Relaxed crystal structures

ZnTa2O6 (P42/mnm), relaxed in HSE06:
{"group": "P4_2/mnm", "cell": {"a": 4.744, "c": 9.191}, "sites": [["Zn", "2a", 0, 0, 0], ["Ta", "4e", 0, 0, 0.3319], ["O", "4f", 0.3127, 0.3127, 0], ["O", "8j", 0.2952, 0.2952, 0.322]]}

ZnGeTeO6 (P312), relaxed in HSE06:
{"group": "P312", "cell": {"a": 4.973, "c": 4.551}, "sites": [["Zn", "1a", 0, 0, 0], ["Ge", "1d", "1/3", "2/3", 0.5], ["Te", "1f", "2/3", "1/3", 0.5], ["O", "6l", 0.3569, -0.0036, 0.2725]]}

MgZnNiO3 (P3m1), relaxed in HSE06:
{"group": "P3m1", "cell": {"a": 2.988, "c": 7.275}, "sites": [["Zn", "1a", 0, 0, 0], ["O", "1b", "1/3", "2/3", 0.1724], ["Mg", "1c", "2/3", "1/3", 0.336], ["O", "1a", 0, 0, 0.4988], ["Ni", "1b", "1/3", "2/3", 0.6643], ["O", "1c", "2/3", "1/3", 0.8288]]}

Mg4Zn2Ni3O9 (Fm-3m), relaxed in HSE06:
{"group": "Fm-3m", "cell": {"a": 12.619}, "sites": [["Zn", "24e", 0.167, 0, 0], ["Ni", "32f", 0.1673, 0.1673, 0.1673], ["Ni", "4b", 0.5, 0.5, 0.5], ["Mg", "48i", 0.5, 0.1666, 0.1666], ["O", "4a", 0, 0, 0], ["O", "48h", 0, 0.1684, 0.1684], ["O", "24e", 0.3345, 0, 0], ["O", "32f", 0.3336, 0.3336, 0.3336]]}

Mg7Zn3Ni5O15 (P1), relaxed in HSE06:
{"group": "P1", "cell": {"a": 7.867, "b": 10.725, "c": 8.398, "alpha": 78.71, "beta": 57.74, "gamma": 68.45}, "sites": [["Zn", "1a", 0, 0, 0.25], ["Zn", "1a", 0.0001, 0, 0.7505], ["Zn", "1a", 0.0033, 0.2004, 0.9484], ["Zn", "1a", 0.0028, 0.7965, 0.0499], ["Zn", "1a", 0.339, 0.9295, 0.8484], ["Zn", "1a", 0.6646, 0.0651, 0.1517], ["Ni", "1a", 0.0031, 0.599, 0.8489], ["Ni", "1a", 0.0027, 0.5978, 0.3497], ["Ni", "1a", 0.3375, 0.3331, 0.7483], ["Ni", "1a", 0.3338, 0.3328, 0.2502], ["Ni", "1a", 0.3371, 0.7319, 0.6485], ["Ni", "1a", 0.3367, 0.732, 0.1492], ["Ni", "1a", 0.67, 0.8654, 0.9489], ["Ni", "1a", 0.6701, 0.8652, 0.449], ["Ni", "1a", 0.6683, 0.4672, 0.0492], ["Ni", "1a", 0.6692, 0.4656, 0.5494], ["Mg", "1a", 0.0009, 0.2002, 0.4499], ["Mg", "1a", 0.0046, 0.797, 0.5486], ["Mg", "1a", 0.3355, 0.9303, 0.35], ["Mg", "1a", 0.6693, 0.0643, 0.6496], ["Mg", "1a", 0.0021, 0.4008, 0.1485], ["Mg", "1a", 0.0023, 0.4018, 0.6492], ["Mg", "1a", 0.334, 0.1338, 0.0493], ["Mg", "1a", 0.3339, 0.1339, 0.5504], ["Mg", "1a", 0.3358, 0.5321, 0.9495], ["Mg", "1a", 0.3359, 0.5326, 0.449], ["Mg", "1a", 0.6696, 0.6648, 0.2494], ["Mg", "1a", 0.6708, 0.6654, 0.7484], ["Mg", "1a", 0.6668, 0.2684, 0.3488], ["Mg", "1a", 0.6672, 0.2684, 0.8506], ["O", "1a", 0.0016, -0.0008, -0.0002], ["O", "1a", 0.0022, -0.0014, 0.4995], ["O", "1a", 0.0012, 0.2026, 0.2011], ["O", "1a", 0.0014, 0.2026, 0.6968], ["O", "1a", 0.0019, 0.3998, 0.3995], ["O", "1a", 0.0027, 0.4022, 0.8983], ["O", "1a", 0.0026, 0.5966, 0.0999], ["O", "1a", 0.0031, 0.5989, 0.5989], ["O", "1a", 0.003, 0.7962, 0.3016], ["O", "1a", 0.0033, 0.7965, 0.7976], ["O", "1a", 0.3388, 0.9317, 0.0999], ["O", "1a", 0.339, 0.9317, 0.5959], ["O", "1a", 0.33, 0.1327, 0.3021], ["O", "1a", 0.3386, 0.1338, 0.7976], ["O", "1a", 0.3355, 0.3331, -0.0007], ["O", "1a", 0.3353, 0.3333, 0.4993], ["O", "1a", 0.3358, 0.5327, 0.1992], ["O", "1a", 0.3368, 0.5325, 0.6988], ["O", "1a", 0.3358, 0.7317, 0.3995], ["O", "1a", 0.3402, 0.7291, 0.8979], ["O", "1a", 0.6646, 0.0674, 0.8989], ["O", "1a", 0.6645, 0.0675, 0.4034], ["O", "1a", 0.6743, 0.8643, 0.697], ["O", "1a", 0.6657, 0.8637, 0.2016], ["O", "1a", 0.6692, 0.666, -0.0008], ["O", "1a", 0.6693, 0.6655, 0.4993], ["O", "1a", 0.6693, 0.4664, 0.7991], ["O", "1a", 0.6685, 0.4665, 0.2993], ["O", "1a", 0.6701, 0.2655, 0.5989], ["O", "1a", 0.6648, 0.2694, 0.1006]]}

Mg7Zn3Ni5O15 (P1), relaxed in r2SCANh:
{"group": "P1", "cell": {"a": 7.845, "b": 10.693, "c": 8.375, "alpha": 78.71, "beta": 57.74, "gamma": 68.45}, "sites": [["Zn", "1a", 0, 0, 0.25], ["Zn", "1a", 0.0001, 0.0001, 0.751], ["Zn", "1a", 0.0032, 0.2006, 0.9486], ["Zn", "1a", 0.0028, 0.7968, 0.0501], ["Zn", "1a", 0.3388, 0.9296, 0.8487], ["Zn", "1a", 0.6648, 0.0653, 0.1518], ["Ni", "1a", 0.003, 0.5993, 0.8491], ["Ni", "1a", 0.0027, 0.5981, 0.3498], ["Ni", "1a", 0.3372, 0.3334, 0.7485], ["Ni", "1a", 0.3338, 0.3331, 0.2504], ["Ni", "1a", 0.337, 0.7321, 0.6488], ["Ni", "1a", 0.3366, 0.7322, 0.1493], ["Ni", "1a", 0.67, 0.8655, 0.9491], ["Ni", "1a", 0.6701, 0.8654, 0.4491], ["Ni", "1a", 0.6684, 0.4674, 0.0493], ["Ni", "1a", 0.6691, 0.4659, 0.5496], ["Mg", "1a", 0.0008, 0.2003, 0.4502], ["Mg", "1a", 0.0046, 0.7973, 0.5488], ["Mg", "1a", 0.3355, 0.9305, 0.3502], ["Mg", "1a", 0.6692, 0.0645, 0.6498], ["Mg", "1a", 0.002, 0.401, 0.1487], ["Mg", "1a", 0.0022, 0.402, 0.6494], ["Mg", "1a", 0.3339, 0.1339, 0.0495], ["Mg", "1a", 0.3338, 0.134, 0.5507], ["Mg", "1a", 0.3357, 0.5324, 0.9497], ["Mg", "1a", 0.336, 0.5328, 0.4492], ["Mg", "1a", 0.6696, 0.665, 0.2496], ["Mg", "1a", 0.6708, 0.6657, 0.7486], ["Mg", "1a", 0.6668, 0.2685, 0.349], ["Mg", "1a", 0.6671, 0.2685, 0.8508], ["O", "1a", 0.0015, -0.0006, 0], ["O", "1a", 0.0022, -0.0013, 0.4997], ["O", "1a", 0.0011, 0.2027, 0.2013], ["O", "1a", 0.0013, 0.2028, 0.6972], ["O", "1a", 0.0018, 0.4, 0.3997], ["O", "1a", 0.0027, 0.4023, 0.8985], ["O", "1a", 0.0026, 0.5969, 0.1001], ["O", "1a", 0.0031, 0.5991, 0.5991], ["O", "1a", 0.003, 0.7965, 0.3016], ["O", "1a", 0.0032, 0.7969, 0.798], ["O", "1a", 0.3386, 0.9319, 0.1001], ["O", "1a", 0.3387, 0.9318, 0.5964], ["O", "1a", 0.3301, 0.1327, 0.3023], ["O", "1a", 0.3383, 0.1339, 0.7979], ["O", "1a", 0.3354, 0.3333, -0.0004], ["O", "1a", 0.3352, 0.3336, 0.4995], ["O", "1a", 0.3358, 0.5329, 0.1993], ["O", "1a", 0.3368, 0.5328, 0.699], ["O", "1a", 0.3358, 0.7319, 0.3996], ["O", "1a", 0.34, 0.7294, 0.8982], ["O", "1a", 0.6647, 0.0676, 0.8992], ["O", "1a", 0.6646, 0.0676, 0.4034], ["O", "1a", 0.6741, 0.8645, 0.6973], ["O", "1a", 0.6658, 0.864, 0.2016], ["O", "1a", 0.6692, 0.6663, -0.0006], ["O", "1a", 0.6693, 0.6657, 0.4994], ["O", "1a", 0.6692, 0.4667, 0.7993], ["O", "1a", 0.6685, 0.4667, 0.2995], ["O", "1a", 0.6699, 0.2657, 0.5991], ["O", "1a", 0.6649, 0.2694, 0.1007]]}

ZnNiB2O5 (P-1), relaxed in HSE06:
{"group": "P-1", "cell": {"a": 3.142, "b": 6.134, "c": 9.201, "alpha": 104.37, "beta": 90.65, "gamma": 91.95}, "sites": [["Zn", "2i", 0.7398, 0.2162, 0.3592], ["Ni", "2i", 0.2382, 0.3768, 0.1016], ["B", "2i", 0.6939, 0.6829, 0.3538], ["B", "2i", 0.3346, 0.8805, 0.1652], ["O", "2i", 0.2612, 0.6928, 0.0509], ["O", "2i", 0.2183, 0.0923, 0.176], ["O", "2i", 0.7393, 0.4762, 0.2576], ["O", "2i", 0.5583, 0.8598, 0.2959], ["O", "2i", 0.7608, 0.7257, 0.5029]]}

ZnNiB2O5 (P-1), relaxed in PBEsol:
{"group": "P-1", "cell": {"a": 3.113, "b": 6.118, "c": 9.148, "alpha": 104.42, "beta": 89.84, "gamma": 92.12}, "sites": [["Zn", "2i", 0.7447, 0.2158, 0.3577], ["Ni", "2i", 0.2376, 0.3782, 0.1007], ["B", "2i", 0.6927, 0.6828, 0.3532], ["B", "2i", 0.3327, 0.8809, 0.1635], ["O", "2i", 0.2578, 0.6894, 0.0493], ["O", "2i", 0.2125, 0.0938, 0.1739], ["O", "2i", 0.7353, 0.4735, 0.2557], ["O", "2i", 0.5568, 0.8612, 0.2953], ["O", "2i", 0.7615, 0.7255, 0.5035]]}

Mg7Zn3Ni5O15 (Imm2), relaxed in HSE06:
{"group": "Imm2", "cell": {"a": 2.976, "b": 4.194, "c": 44.625}, "sites": [["Zn", "2a", 0, 0, 0], ["Zn", "2a", 0, 0, 0.068], ["Ni", "2a", 0, 0, 0.135], ["Ni", "2a", 0, 0, 0.201], ["Ni", "2a", 0, 0, 0.2671], ["Ni", "2a", 0, 0, 0.3332], ["Ni", "2a", 0, 0, 0.3993], ["Zn", "2a", 0, 0, 0.4665], ["Mg", "2a", 0, 0, 0.5344], ["Mg", "2a", 0, 0, 0.6018], ["Mg", "2a", 0, 0, 0.6679], ["Mg", "2a", 0, 0, 0.734], ["Mg", "2a", 0, 0, 0.8001], ["Mg", "2a", 0, 0, 0.8662], ["Mg", "2a", 0, 0, 0.9322], ["O", "2b", 0, 0.5, 0.0011], ["O", "2b", 0, 0.5, 0.068], ["O", "2b", 0, 0.5, 0.1348], ["O", "2b", 0, 0.5, 0.201], ["O", "2b", 0, 0.5, 0.2671], ["O", "2b", 0, 0.5, 0.3332], ["O", "2b", 0, 0.5, 0.3993], ["O", "2b", 0, 0.5, 0.4655], ["O", "2b", 0, 0.5, 0.5341], ["O", "2b", 0, 0.5, 0.6022], ["O", "2b", 0, 0.5, 0.668], ["O", "2b", 0, 0.5, 0.7341], ["O", "2b", 0, 0.5, 0.8001], ["O", "2b", 0, 0.5, 0.8662], ["O", "2b", 0, 0.5, 0.9322]]}

Mg7Zn3Ni5O15 (I4mm), relaxed in HSE06:
{"group": "I4mm", "cell": {"a": 2.973, "c": 63.054}, "sites": [["Ni", "2a", 0, 0, 0], ["Ni", "2a", 0, 0, 0.0662], ["Ni", "2a", 0, 0, 0.1322], ["Ni", "2a", 0, 0, 0.1983], ["Ni", "2a", 0, 0, 0.2643], ["Zn", "2a", 0, 0, 0.3312], ["Zn", "2a", 0, 0, 0.3989], ["Zn", "2a", 0, 0, 0.4668], ["Mg", "2a", 0, 0, 0.5332], ["Mg", "2a", 0, 0, 0.5992], ["Mg", "2a", 0, 0, 0.6653], ["Mg", "2a", 0, 0, 0.7313], ["Mg", "2a", 0, 0, 0.7973], ["Mg", "2a", 0, 0, 0.865], ["Mg", "2a", 0, 0, 0.9327], ["O", "2a", 0, 0, 0.0332], ["O", "2a", 0, 0, 0.0992], ["O", "2a", 0, 0, 0.1652], ["O", "2a", 0, 0, 0.2313], ["O", "2a", 0, 0, 0.2973], ["O", "2a", 0, 0, 0.365], ["O", "2a", 0, 0, 0.4327], ["O", "2a", 0, 0, 0.5003], ["O", "2a", 0, 0, 0.5662], ["O", "2a", 0, 0, 0.6322], ["O", "2a", 0, 0, 0.6982], ["O", "2a", 0, 0, 0.7643], ["O", "2a", 0, 0, 0.8312], ["O", "2a", 0, 0, 0.8989], ["O", "2a", 0, 0, 0.9666]]}
